Relaxed structures: P63mc BeO(10-10) on I4/mmm Bi2O2Te(103)

6 cells of BeO(10-10) on 2 of Bi2O2Te(103), with [1-210] along [010]; the film is strained by +3.1% and −4.5% in the plane and +0.5% along its normal. The learned potential PET-MAD placed the film on the substrate, for up to three pairs of terminations. DFT then relaxed up to 6 Å on each side of the interface, with the rest of the substrate held and the rest of the film rigid, and the same atoms of each slab alone.

The interface (84 Be, 32 Bi, 116 O and 16 Te atoms), relaxed in r2SCAN+rVV10:
248
Lattice="-7.9593 0 0 -1.9898 -8.714 0 0 0 51.2" pbc="T T F"
O -7.971 -2.108 6.566
O -3.992 -2.108 6.566
Bi -7.969 -4.294 7.083
Bi -3.989 -4.294 7.083
Te -5.976 -6.988 7.187
Te -1.997 -6.988 7.187
Bi -6.002 -1.264 7.341
Bi -2.023 -1.264 7.341
O -5.979 -3.429 7.869
O -1.999 -3.429 7.869
O -7.963 -4.678 9.282
O -3.983 -4.678 9.282
Bi -7.957 -6.981 9.728
Bi -3.977 -6.981 9.728
Te -7.951 -1.047 9.969
Te -3.972 -1.047 9.969
Bi -5.972 -3.879 10.222
Bi -1.993 -3.879 10.222
O -5.968 -6.049 10.73
O -1.988 -6.049 10.73
O -7.959 -7.472 12.151
O -3.98 -7.472 12.151
Bi -5.97 -1.016 12.758
Bi -1.99 -1.016 12.758
Te -7.959 -3.796 12.876
Te -3.98 -3.796 12.876
Bi -5.97 -6.577 12.993
Bi -1.99 -6.577 12.993
O -7.959 -0.121 13.6
O -3.98 -0.121 13.6
O -5.97 -1.484 15.05
O -1.99 -1.484 15.05
Bi -5.97 -3.743 15.658
Bi -1.99 -3.743 15.658
Te -7.959 -6.523 15.775
Te -3.98 -6.523 15.775
Bi -7.959 -0.589 15.892
Bi -3.98 -0.589 15.892
O -7.959 -2.847 16.5
O -3.98 -2.847 16.5
O -5.97 -4.21 17.949
O -1.99 -4.21 17.949
Bi -5.97 -6.469 18.557
Bi -1.99 -6.469 18.557
Te -5.97 -0.535 18.674
Te -1.99 -0.535 18.674
Bi -7.959 -3.315 18.791
Bi -3.98 -3.315 18.791
O -7.959 -5.574 19.399
O -3.98 -5.574 19.399
O -5.97 -6.937 20.848
O -1.99 -6.937 20.848
Bi -7.959 -0.481 21.456
Bi -3.98 -0.481 21.456
Te -5.969 -3.261 21.573
Te -1.99 -3.261 21.573
Bi -7.959 -6.042 21.69
Bi -3.98 -6.042 21.69
O -7.959 -8.3 22.298
O -3.98 -8.3 22.298
O -7.959 -0.93 23.716
O -3.968 -0.935 23.721
Bi -3.937 -3.172 24.337
Bi -7.957 -3.264 24.423
Te -2.05 -5.936 24.572
Bi -5.987 -0.097 24.579
Bi -1.945 -0.084 24.599
Te -6.057 -5.929 24.7
O -5.968 -2.305 25.107
O -1.98 -2.287 25.144
O -3.934 -3.595 26.597
O -7.966 -3.676 26.687
Bi -3.796 -5.754 27.254
Te -3.97 -0.067 27.321
Te -7.882 -0.005 27.279
Bi -5.976 -2.631 27.428
Bi -7.5 -6.139 27.481
Bi -1.902 -2.718 27.509
O -5.732 -4.89 28.279
O -2.259 -4.753 28.362
O -7.826 -7.05 29.89
Be -5.441 -4.374 29.859
Be -2.684 -4.336 29.896
O -8.181 -2.752 29.882
O -5.536 -2.745 29.875
O -2.857 -2.727 29.897
Be -2.406 -8.571 30.013
O -5.185 -7.078 29.993
O -2.545 -7.058 29.986
Be -7.702 -8.574 30.111
Be -5.076 -8.587 30.067
Be -8.049 -4.22 30.261
Be -9.208 -6.512 30.644
O -4.04 -4.88 30.616
Be -6.866 -2.176 30.605
Be -4.215 -2.212 30.593
Be -1.576 -2.178 30.632
O -7.02 -0.521 30.65
O -1.72 -0.531 30.629
Be -6.511 -6.525 30.667
Be -3.881 -6.519 30.652
O -6.708 -4.886 30.726
O -4.387 -0.535 30.679
O -1.372 -4.886 30.76
Be -3.727 -8.686 32.25
O -9.157 -7.067 32.241
O -6.525 -7.068 32.248
Be -4.062 -4.341 32.198
O -6.853 -2.698 32.215
O -4.2 -2.706 32.208
O -1.543 -2.697 32.23
Be -9.037 -8.691 32.265
Be -6.38 -8.7 32.273
O -3.864 -7.062 32.259
Be -6.693 -4.336 32.281
Be -1.423 -4.336 32.293
Be -7.868 -6.524 33.022
Be -5.211 -6.527 33.017
Be -2.562 -6.527 33.015
O -8.009 -4.876 33.047
O -5.352 -4.881 33.025
O -2.72 -4.881 33.032
Be -8.201 -2.169 33.01
Be -5.544 -2.177 33.001
Be -2.901 -2.177 33.003
O -5.696 -0.531 33.028
O -3.038 -0.529 33.022
O -0.388 -0.525 33.02
Be -7.705 -8.702 34.579
Be -5.052 -8.702 34.579
Be -2.399 -8.702 34.579
O -7.846 -7.06 34.565
O -5.193 -7.06 34.565
O -2.539 -7.06 34.565
Be -8.037 -4.345 34.579
Be -5.383 -4.345 34.579
Be -2.73 -4.345 34.579
O -8.177 -2.703 34.565
O -5.524 -2.703 34.565
O -2.871 -2.703 34.565
Be -9.197 -6.524 35.358
Be -6.544 -6.524 35.358
Be -3.891 -6.524 35.358
O -6.685 -4.882 35.371
O -4.032 -4.882 35.371
O -1.379 -4.882 35.371
Be -6.876 -2.167 35.358
Be -4.223 -2.167 35.358
Be -1.57 -2.167 35.358
O -7.017 -0.525 35.371
O -4.363 -0.525 35.371
O -1.71 -0.525 35.371
Be -9.031 -8.702 36.92
Be -6.378 -8.702 36.92
Be -3.725 -8.702 36.92
O -9.172 -7.06 36.906
O -6.519 -7.06 36.906
O -3.866 -7.06 36.906
Be -6.71 -4.345 36.92
Be -4.057 -4.345 36.92
Be -1.404 -4.345 36.92
O -6.851 -2.703 36.906
O -4.198 -2.703 36.906
O -1.545 -2.703 36.906
Be -7.871 -6.524 37.698
Be -5.218 -6.524 37.698
Be -2.564 -6.524 37.698
O -8.011 -4.882 37.712
O -5.358 -4.882 37.712
O -2.705 -4.882 37.712
Be -8.202 -2.167 37.698
Be -5.549 -2.167 37.698
Be -2.896 -2.167 37.698
O -5.69 -0.525 37.712
O -3.037 -0.525 37.712
O -0.384 -0.525 37.712
O -7.846 -7.06 39.247
O -5.193 -7.06 39.247
O -2.539 -7.06 39.247
O -8.177 -2.703 39.247
O -5.524 -2.703 39.247
O -2.871 -2.703 39.247
Be -7.705 -8.702 39.261
Be -5.052 -8.702 39.261
Be -2.399 -8.702 39.261
Be -8.037 -4.345 39.261
Be -5.383 -4.345 39.261
Be -2.73 -4.345 39.261
Be -9.197 -6.524 40.039
Be -6.544 -6.524 40.039
Be -3.891 -6.524 40.039
Be -6.876 -2.167 40.039
Be -4.223 -2.167 40.039
Be -1.57 -2.167 40.039
O -6.685 -4.882 40.053
O -4.032 -4.882 40.053
O -1.379 -4.882 40.053
O -7.017 -0.525 40.053
O -4.364 -0.525 40.053
O -1.71 -0.525 40.053
Be -9.028 -8.713 41.609
Be -6.375 -8.713 41.609
Be -3.722 -8.713 41.609
O -9.177 -7.065 41.586
O -6.524 -7.065 41.586
O -3.87 -7.065 41.586
Be -6.706 -4.356 41.609
Be -4.053 -4.356 41.609
Be -1.4 -4.356 41.609
O -6.855 -2.708 41.586
O -4.202 -2.708 41.586
O -1.549 -2.708 41.586
Be -7.874 -6.51 42.331
Be -5.221 -6.51 42.331
Be -2.568 -6.51 42.331
Be -8.206 -2.153 42.331
Be -5.552 -2.153 42.331
Be -2.899 -2.153 42.331
O -8.008 -4.888 42.379
O -5.355 -4.888 42.379
O -2.702 -4.888 42.379
O -5.687 -0.531 42.379
O -3.034 -0.531 42.379
O -0.381 -0.531 42.379
O -7.859 -7.066 43.945
O -5.206 -7.066 43.945
O -2.552 -7.066 43.945
O -8.19 -2.709 43.945
O -5.537 -2.709 43.945
O -2.884 -2.709 43.945
Be -8.023 -4.358 44.031
Be -5.37 -4.358 44.031
Be -2.717 -4.358 44.031
Be -5.701 -0.001 44.031
Be -3.048 -0.001 44.031
Be -0.395 -0.001 44.031
Be -9.205 -6.38 44.443
Be -6.552 -6.38 44.443
Be -3.899 -6.38 44.443
Be -6.884 -2.023 44.443
Be -4.231 -2.023 44.443
Be -1.578 -2.023 44.443
O -6.679 -4.907 44.686
O -4.026 -4.907 44.686
O -1.372 -4.907 44.686
O -7.01 -0.55 44.686
O -4.357 -0.55 44.686
O -1.704 -0.55 44.686

The strained slab of P63mc BeO(10-10) alone (84 Be and 84 O atoms), relaxed in r2SCAN+rVV10:
168
Lattice="-7.9593 0 0 -1.9898 -8.714 0 0 0 28" pbc="T T F"
O -7.839 -7.084 6.613
O -5.186 -7.084 6.613
O -2.532 -7.084 6.613
O -8.17 -2.727 6.613
O -5.517 -2.727 6.613
O -2.864 -2.727 6.613
Be -7.711 -8.555 6.846
Be -5.058 -8.555 6.847
Be -2.405 -8.555 6.846
Be -8.043 -4.198 6.846
Be -5.39 -4.198 6.847
Be -2.737 -4.198 6.847
Be -9.183 -6.533 7.261
Be -6.529 -6.533 7.261
Be -3.876 -6.533 7.261
O -6.697 -4.881 7.347
O -4.043 -4.881 7.347
O -1.39 -4.881 7.347
Be -6.861 -2.176 7.261
Be -4.208 -2.176 7.261
Be -1.555 -2.176 7.261
O -7.028 -0.524 7.347
O -4.375 -0.524 7.347
O -1.722 -0.524 7.347
O -9.168 -7.064 8.925
O -6.515 -7.064 8.924
O -3.862 -7.064 8.924
O -6.847 -2.707 8.925
O -4.193 -2.707 8.924
O -1.54 -2.707 8.924
Be -9.033 -8.687 8.967
Be -6.38 -8.687 8.967
Be -3.727 -8.687 8.967
Be -6.711 -4.33 8.967
Be -4.058 -4.33 8.967
Be -1.405 -4.33 8.967
Be -7.865 -6.534 9.693
Be -5.212 -6.534 9.693
Be -2.559 -6.534 9.693
O -8.014 -4.883 9.716
O -5.361 -4.883 9.716
O -2.707 -4.883 9.716
Be -8.197 -2.177 9.693
Be -5.543 -2.177 9.693
Be -2.89 -2.177 9.693
O -5.692 -0.526 9.716
O -3.039 -0.526 9.716
O -0.386 -0.526 9.716
Be -7.702 -8.701 11.268
Be -5.049 -8.701 11.268
Be -2.396 -8.701 11.268
O -7.843 -7.059 11.254
O -5.19 -7.059 11.254
O -2.537 -7.059 11.254
Be -8.034 -4.344 11.268
Be -5.381 -4.344 11.268
Be -2.728 -4.344 11.268
O -8.175 -2.702 11.254
O -5.522 -2.702 11.254
O -2.869 -2.702 11.254
Be -9.195 -6.523 12.047
Be -6.542 -6.523 12.047
Be -3.889 -6.523 12.047
Be -6.873 -2.166 12.047
Be -4.22 -2.166 12.047
Be -1.567 -2.166 12.047
O -6.682 -4.881 12.061
O -4.029 -4.881 12.061
O -1.376 -4.881 12.061
O -7.014 -0.524 12.061
O -4.361 -0.524 12.061
O -1.708 -0.524 12.061
Be -9.029 -8.701 13.609
Be -6.376 -8.701 13.609
Be -3.723 -8.701 13.609
O -9.17 -7.059 13.595
O -6.517 -7.059 13.595
O -3.864 -7.059 13.595
Be -6.707 -4.344 13.609
Be -4.054 -4.344 13.609
Be -1.401 -4.344 13.609
O -6.848 -2.702 13.595
O -4.195 -2.702 13.595
O -1.542 -2.702 13.595
Be -7.868 -6.523 14.388
Be -5.215 -6.523 14.388
Be -2.562 -6.523 14.388
O -8.009 -4.881 14.402
O -5.356 -4.881 14.402
O -2.703 -4.881 14.402
Be -8.2 -2.166 14.388
Be -5.547 -2.166 14.388
Be -2.894 -2.166 14.388
O -5.688 -0.524 14.402
O -3.034 -0.524 14.402
O -0.381 -0.524 14.402
O -7.843 -7.059 15.936
O -5.19 -7.059 15.936
O -2.537 -7.059 15.936
O -8.175 -2.702 15.936
O -5.522 -2.702 15.936
O -2.869 -2.702 15.936
Be -7.702 -8.701 15.95
Be -5.049 -8.701 15.95
Be -2.396 -8.701 15.95
Be -8.034 -4.344 15.95
Be -5.381 -4.344 15.95
Be -2.728 -4.344 15.95
Be -9.195 -6.523 16.729
Be -6.542 -6.523 16.729
Be -3.889 -6.523 16.729
O -6.682 -4.881 16.743
O -4.029 -4.881 16.743
O -1.376 -4.881 16.743
Be -6.873 -2.166 16.729
Be -4.22 -2.166 16.729
Be -1.567 -2.166 16.729
O -7.014 -0.524 16.743
O -4.361 -0.524 16.743
O -1.708 -0.524 16.743
Be -9.025 -8.711 18.299
Be -6.372 -8.711 18.299
Be -3.719 -8.711 18.299
O -9.174 -7.064 18.276
O -6.521 -7.064 18.276
O -3.868 -7.064 18.276
Be -6.704 -4.354 18.299
Be -4.051 -4.354 18.299
Be -1.398 -4.354 18.299
O -6.853 -2.707 18.276
O -4.2 -2.707 18.276
O -1.546 -2.707 18.276
Be -7.871 -6.509 19.021
Be -5.218 -6.509 19.021
Be -2.565 -6.509 19.021
Be -8.203 -2.152 19.021
Be -5.55 -2.152 19.021
Be -2.897 -2.152 19.021
O -8.006 -4.887 19.069
O -5.353 -4.887 19.069
O -2.7 -4.887 19.069
O -5.684 -0.53 19.069
O -3.031 -0.53 19.069
O -0.378 -0.53 19.069
O -7.856 -7.065 20.635
O -5.203 -7.065 20.635
O -2.55 -7.065 20.635
O -8.188 -2.708 20.635
O -5.535 -2.708 20.635
O -2.882 -2.708 20.635
Be -8.02 -4.357 20.72
Be -5.367 -4.357 20.72
Be -2.714 -4.357 20.72
Be -5.699 0 20.72
Be -3.046 0 20.72
Be -0.393 0 20.72
Be -9.203 -6.379 21.132
Be -6.55 -6.379 21.132
Be -3.897 -6.379 21.132
Be -6.881 -2.022 21.132
Be -4.228 -2.022 21.132
Be -1.575 -2.022 21.132
O -6.676 -4.906 21.375
O -4.023 -4.906 21.375
O -1.37 -4.906 21.375
O -7.008 -0.549 21.375
O -4.355 -0.549 21.375
O -1.701 -0.549 21.375
